Relaxed structures: BeTl2SiTe4

The outermost plane of Te on both faces of a (100) film of BeTl2SiTe4 was replaced by S or Se. The film has 16 atoms in its cell. They relaxed, at the in-plane lattice that an earlier step gave it.

A (100) film of BeTl2SiTe4, about 8 Å thick (on the ordered crystal's own axes), relaxed in PBEsol:
16
Lattice="6.4854 0 0 0 8.3311 0 0 0 19.8749" pbc="T T F"
Te 4.823 2.845 6.523
Te 1.663 5.486 6.523
Si 0 4.166 7.844
Tl 0 0 7.934
Be 3.243 4.166 7.862
Tl 3.243 0 8.005
Te 1.643 2.811 9.263
Te 4.843 5.52 9.263
Te 4.885 1.354 10.612
Te 1.6 6.977 10.612
Tl 0 4.166 11.87
Tl 3.243 4.166 11.941
Be 0 0 12.013
Si 3.243 0 12.031
Te 1.58 1.321 13.352
Te 4.906 7.01 13.352

A (100) film of BeTl2SiTe4, about 8 Å thick (on the ordered crystal's own axes), with S for the outermost Te, relaxed in PBEsol:
16
Lattice="6.4854 0 0 0 8.3311 0 0 0 19.8263" pbc="T T F"
S 4.875 3.191 6.827
S 1.611 5.14 6.827
Si 0 4.166 7.847
Be 3.243 4.166 7.787
Tl 3.243 0 8.006
Tl 0 0 8.064
Te 1.62 2.736 9.263
Te 4.865 5.596 9.263
Te 4.863 1.43 10.563
Te 1.622 6.901 10.563
Tl 0 4.166 11.82
Tl 3.243 4.166 11.762
Be 0 0 12.039
Si 3.243 0 11.979
S 1.632 0.974 12.999
S 4.853 7.357 12.999

A (100) film of BeTl2SiTe4, about 8 Å thick (on the ordered crystal's own axes), with Se for the outermost Te, relaxed in PBEsol:
16
Lattice="6.4854 0 0 0 8.3311 0 0 0 19.8263" pbc="T T F"
Se 4.852 3.038 6.719
Se 1.634 5.293 6.719
Si 0 4.166 7.844
Be 3.243 4.166 7.82
Tl 0 0 7.997
Tl 3.243 0 7.994
Te 1.633 2.767 9.254
Te 4.853 5.565 9.254
Te 4.875 1.399 10.572
Te 1.61 6.932 10.572
Tl 0 4.166 11.833
Tl 3.243 4.166 11.83
Be 0 0 12.007
Si 3.243 0 11.983
Se 1.609 1.127 13.108
Se 4.876 7.204 13.108
